Relaxed structures: C2/c Y2GeO5(10-1) on Pnma Ca2GeO4(101)

1 cell of Y2GeO5(10-1) on 1 of Ca2GeO4(101), with [010] along [010]; the film is strained by −0.5% and −2.9% in the plane and +1.3% along its normal. The learned potential PET-MAD placed the film on the substrate, for up to three pairs of terminations. DFT then relaxed up to 6 Å on each side of the interface, with the rest of the substrate held and the rest of the film rigid, and the same atoms of each slab alone.

The interface (32 Ca, 32 Ge, 144 O and 32 Y atoms), relaxed in r2SCAN+rVV10:
240
Lattice="6.7692 0 0 0 12.5038 0 0 0 53.76" pbc="T T F"
Ca 0.317 3.781 7.332
Ca 6.438 10.451 7.337
O 0.238 0.034 7.62
O 3.221 12.416 7.649
O 1.692 5.325 7.7
O 5.295 4.866 8.093
Ca 5.001 0.869 8.545
O 1.434 10.27 8.54
Ge 1.763 12.03 8.48
Ca 5.067 7.015 8.728
O 5.119 9.332 8.675
O 6.488 2.696 9.158
O 3.725 2.652 9.285
Ge 1.704 5.987 9.281
Ge 5.055 3.749 9.459
O 0.319 7.033 9.684
O 3.089 7.004 9.711
O 1.719 0.126 10.165
Ge 5.06 10.134 10.23
O 5.105 11.913 10.193
Ca 1.73 2.524 10.435
Ca 1.669 8.889 10.393
O 1.684 4.824 10.636
O 5.083 4.58 11.007
O 3.642 9.83 11.224
O 6.456 9.801 11.265
Ca 0.021 5.94 11.807
Ca 3.361 5.926 11.817
Ca 0.037 12.137 11.755
Ca 3.379 12.167 11.763
O 0.294 1.977 12.345
O 3.098 1.984 12.363
O 1.693 7.415 12.456
O 5.077 7.034 12.926
Ca 5.077 3.026 13.068
Ca 5.077 9.312 13.144
O 5.077 11.733 13.338
Ge 1.692 1.611 13.37
O 1.692 12.327 13.368
O 3.677 4.853 13.909
O 6.477 4.853 13.909
Ge 1.692 8.164 14.025
Ge 5.077 5.876 14.287
O 0.292 9.187 14.403
O 3.092 9.187 14.403
O 5.077 1.713 14.943
Ge 5.077 12.43 14.941
O 1.692 2.307 14.973
Ca 1.692 4.728 15.167
Ca 1.692 11.014 15.243
O 1.692 7.006 15.385
O 5.077 6.643 15.856
O 3.677 12.053 15.964
O 6.477 12.053 15.964
Ca 0 1.865 16.533
Ca 3.385 1.865 16.533
Ca 0 8.117 16.533
Ca 3.385 8.117 16.533
O 0.292 4.18 17.103
O 3.092 4.18 17.103
O 1.692 9.591 17.211
O 5.077 9.228 17.682
Ca 5.077 5.219 17.824
Ca 5.077 11.506 17.9
O 5.077 1.423 18.094
O 1.692 2.017 18.124
Ge 1.692 3.804 18.126
O 3.677 7.047 18.664
O 6.477 7.047 18.664
Ge 1.692 10.358 18.78
Ge 5.077 8.069 19.042
O 0.292 11.38 19.158
O 3.092 11.38 19.158
Ge 5.077 2.119 19.697
O 5.077 3.906 19.699
O 1.692 4.5 19.728
Ca 1.692 6.921 19.922
Ca 1.692 0.704 19.999
O 1.692 9.199 20.141
O 5.053 8.809 20.626
O 3.677 1.766 20.721
O 6.476 1.752 20.722
Ca 6.748 10.303 21.23
Ca 6.768 4.046 21.284
Ca 3.422 4.08 21.288
Ca 3.344 10.302 21.281
O 0.266 6.398 21.832
O 3.1 6.431 21.872
O 1.626 11.826 21.955
O 5.056 11.421 22.236
Ca 5.069 1.167 22.692
Ca 5.082 7.428 22.671
O 1.719 4.253 22.812
Ge 1.672 6.03 22.834
O 5.111 3.59 22.917
O 6.436 9.311 23.413
Ge 1.628 0.141 23.495
O 3.65 9.367 23.537
Ge 5.074 10.407 23.705
O 3.053 1.12 23.843
O 0.266 1.154 24.012
O 1.658 6.728 24.429
O 5.222 5.999 24.537
Ca 1.889 2.97 24.633
Ge 5.247 4.209 24.552
Ca 1.554 9.206 24.703
O 1.625 11.506 24.84
O 5.123 11.57 24.987
O 6.747 4.029 25.45
O 3.915 3.773 25.618
Ca 3.32 12.36 25.988
Ca 3.523 6.306 26.064
Y 6.697 0.035 26.246
Y 0.217 6.306 26.183
O 0.274 10.255 26.467
O 5.359 7.822 26.556
O 1.603 1.852 26.687
O 1.897 7.732 26.785
O 1.766 4.902 27.009
O 4.801 0.889 27.157
Ge 5.697 9.391 27.234
Ge 1.057 3.328 27.537
O 4.211 10.294 27.515
Y 4.106 2.887 27.899
Y 2.063 9.366 28.143
O 6.251 3.241 28.246
O 4.264 5.206 28.415
O 2.348 11.58 28.608
O 6.575 9.368 28.746
O 6.62 0.035 28.931
O 0.098 6.264 28.875
O 2.037 3.37 29.032
Y 4.482 12.206 29.115
Y 2.226 5.812 29.169
Ge 5.471 5.544 29.672
O 4.42 1.782 29.836
O 2.242 8.007 29.823
Ge 1.174 11.888 29.894
Y 6.742 2.263 30.359
Y 6.711 8.251 30.52
O 4.902 6.939 30.571
O 1.627 0.77 30.805
O 5.91 4.351 30.864
O 0.898 10.513 30.921
O 2.595 5.739 31.342
O 4.076 11.969 31.321
O 5.064 9.301 31.698
O 1.565 3.044 31.841
Y 3.414 1.624 31.881
Y 3.302 7.874 31.882
O 5.718 1.894 32.367
O 1 8.145 32.368
Ge 2.307 4.475 32.461
Ge 4.41 10.727 32.46
Y 5.951 4.01 33.175
Y 0.769 10.263 33.175
O 3.702 3.77 33.275
O 3.016 10.023 33.276
O 1.193 4.907 33.732
O 5.529 6.153 33.724
O 5.526 11.16 33.73
O 1.189 12.408 33.721
O 3.699 1.044 34.175
O 3.02 7.296 34.175
Y 5.95 0.802 34.276
Y 0.767 7.054 34.277
Ge 2.305 0.338 34.99
Ge 4.413 6.589 34.992
O 5.715 2.917 35.083
O 1.002 9.171 35.083
Y 3.413 3.19 35.568
Y 3.305 9.443 35.567
O 1.636 1.749 35.749
O 5.082 8.001 35.751
O 4.002 5.338 36.101
O 2.715 11.591 36.099
O 6.096 0.474 36.522
O 0.62 6.727 36.523
O 1.691 4.062 36.869
O 5.024 10.315 36.869
Y 6.687 2.62 37.053
Y 0.03 8.875 37.052
O 4.385 2.891 37.539
O 2.334 9.145 37.538
Ge 1.025 5.473 37.631
Ge 5.691 11.725 37.631
Y 4.153 5.009 38.345
Y 2.566 11.26 38.345
O 6.4 4.769 38.447
O 0.317 11.02 38.445
O 2.144 0.899 38.895
O 2.142 5.906 38.9
O 4.574 7.154 38.891
O 4.577 12.157 38.903
O 6.404 2.042 39.346
O 0.315 8.294 39.346
Y 4.152 1.8 39.447
Y 2.566 8.052 39.446
Ge 1.028 1.336 40.163
Ge 5.69 7.589 40.16
O 4.386 3.917 40.254
O 2.33 10.167 40.253
Y 6.69 4.19 40.738
Y 0.028 10.441 40.738
O 1.697 2.747 40.922
O 5.021 9 40.92
O 0.64 0.087 41.296
O 6.08 6.339 41.291
O 2.616 7.782 41.65
O 4.11 1.536 41.652
O 5.106 11.305 42.049
O 1.606 5.054 42.059
Y 3.42 3.652 42.196
Y 3.296 9.902 42.196
Ge 4.418 0.245 42.726
Ge 2.304 6.498 42.731
O 5.796 3.835 42.771
O 0.922 10.089 42.773
O 3.767 5.803 43.417
O 2.954 12.056 43.413
Y 6.014 6.003 43.616
Y 0.711 12.258 43.622
O 5.411 0.604 44.119
O 1.308 6.864 44.12
O 3.538 3.031 44.342
O 3.176 9.28 44.341
O 5.701 8.024 44.648
O 1.016 1.774 44.666
Y 5.782 2.826 44.68
Y 0.932 9.082 44.684
O 5.459 4.849 45.411
O 1.272 11.106 45.412
Ge 2.414 2.351 45.574
Y 3.364 5.327 45.63
Ge 4.31 8.603 45.565
Y 3.372 11.581 45.623
O 3.325 1.1 46.342
O 3.404 7.355 46.344
O 2.022 3.815 46.415
O 4.721 10.068 46.395

The strained slab of C2/c Y2GeO5(10-1) alone (16 Ge, 80 O and 32 Y atoms), relaxed in r2SCAN+rVV10:
128
Lattice="6.7692 0 0 0 12.5038 0 0 0 33.6" pbc="T T F"
O 5.372 8.242 6.749
O 1.362 1.989 6.757
O 0.072 4.716 6.762
O 6.659 10.968 6.765
Y 6.742 0.48 7.469
Y 6.756 6.732 7.466
Ge 0.934 3.46 7.57
Ge 5.793 9.711 7.567
O 4.649 0.966 7.704
O 2.079 7.22 7.704
Y 4.307 2.983 8.427
Y 2.414 9.237 8.428
O 2.314 4.047 8.502
O 4.409 10.298 8.495
O 6.546 2.797 8.775
O 0.176 9.048 8.776
O 4.704 5.205 8.967
O 2.022 11.459 8.969
Y 2.643 6.075 9.491
Y 4.084 12.325 9.49
O 6.335 0.017 9.691
O 0.391 6.269 9.69
O 4.31 1.982 10.339
O 2.414 8.235 10.34
Ge 5.694 5.564 10.361
Ge 1.032 11.817 10.364
Y 6.686 2.157 10.912
Y 0.038 8.408 10.913
O 1.739 0.756 11.034
O 4.984 7.007 11.031
O 6.001 4.281 11.447
O 0.724 10.532 11.447
O 2.69 5.728 11.812
O 4.034 11.98 11.812
O 1.634 3.049 12.203
O 5.089 9.301 12.202
Y 3.418 1.626 12.365
Y 3.306 7.876 12.365
O 5.722 1.896 12.851
Ge 2.311 4.477 12.944
O 1.004 8.147 12.851
Ge 4.414 10.729 12.944
Y 5.955 4.012 13.658
Y 0.772 10.264 13.658
O 3.706 3.772 13.758
O 3.019 10.025 13.76
O 1.196 4.909 14.215
O 5.533 6.155 14.208
O 5.53 11.162 14.213
O 1.193 12.409 14.204
O 3.703 1.046 14.658
O 3.023 7.298 14.659
Y 5.954 0.803 14.759
Y 0.771 7.056 14.76
Ge 2.309 0.34 15.473
Ge 4.417 6.591 15.476
O 5.719 2.919 15.566
O 1.006 9.173 15.566
Y 3.417 3.192 16.051
Y 3.309 9.445 16.051
O 1.64 1.751 16.232
O 5.085 8.003 16.234
O 4.005 5.34 16.584
O 2.719 11.593 16.582
O 6.1 0.476 17.005
O 0.624 6.729 17.006
O 1.695 4.064 17.353
O 5.027 10.317 17.352
Y 6.691 2.622 17.536
Y 0.034 8.877 17.535
O 4.388 2.893 18.022
O 2.338 9.146 18.021
Ge 1.029 5.475 18.114
Ge 5.695 11.727 18.115
Y 4.157 5.011 18.829
Y 2.57 11.262 18.829
O 6.404 4.771 18.93
O 0.321 11.022 18.929
O 2.148 0.901 19.378
O 2.145 5.908 19.384
O 4.578 7.156 19.375
O 4.581 12.159 19.386
O 6.408 2.044 19.829
O 0.319 8.296 19.829
Y 4.156 1.802 19.931
Y 2.57 8.054 19.93
Ge 1.032 1.338 20.646
Ge 5.693 7.591 20.644
O 4.39 3.919 20.737
O 2.334 10.169 20.737
Y 6.694 4.192 21.221
Y 0.032 10.443 21.222
O 1.701 2.749 21.405
O 5.025 9.001 21.403
O 0.644 0.089 21.78
O 6.084 6.341 21.775
O 4.114 1.538 22.135
O 2.62 7.784 22.133
O 1.61 5.056 22.542
O 5.11 11.306 22.533
Y 3.424 3.654 22.68
Y 3.3 9.904 22.679
Ge 4.422 0.247 23.21
Ge 2.307 6.5 23.215
O 5.799 3.837 23.254
O 0.926 10.091 23.256
O 3.771 5.804 23.9
O 2.958 12.058 23.896
Y 6.018 6.005 24.1
Y 0.714 12.26 24.106
O 5.415 0.606 24.602
O 1.312 6.866 24.603
O 3.542 3.033 24.825
O 3.18 9.282 24.825
O 1.019 1.776 25.149
O 5.705 8.026 25.132
Y 5.786 2.828 25.163
Y 0.936 9.084 25.167
O 5.463 4.851 25.894
O 1.275 11.108 25.895
Ge 4.314 8.604 26.048
Ge 2.418 2.353 26.058
Y 3.367 5.329 26.113
Y 3.376 11.583 26.107
O 3.328 1.102 26.826
O 3.408 7.357 26.827
O 2.026 3.817 26.898
O 4.725 10.069 26.878
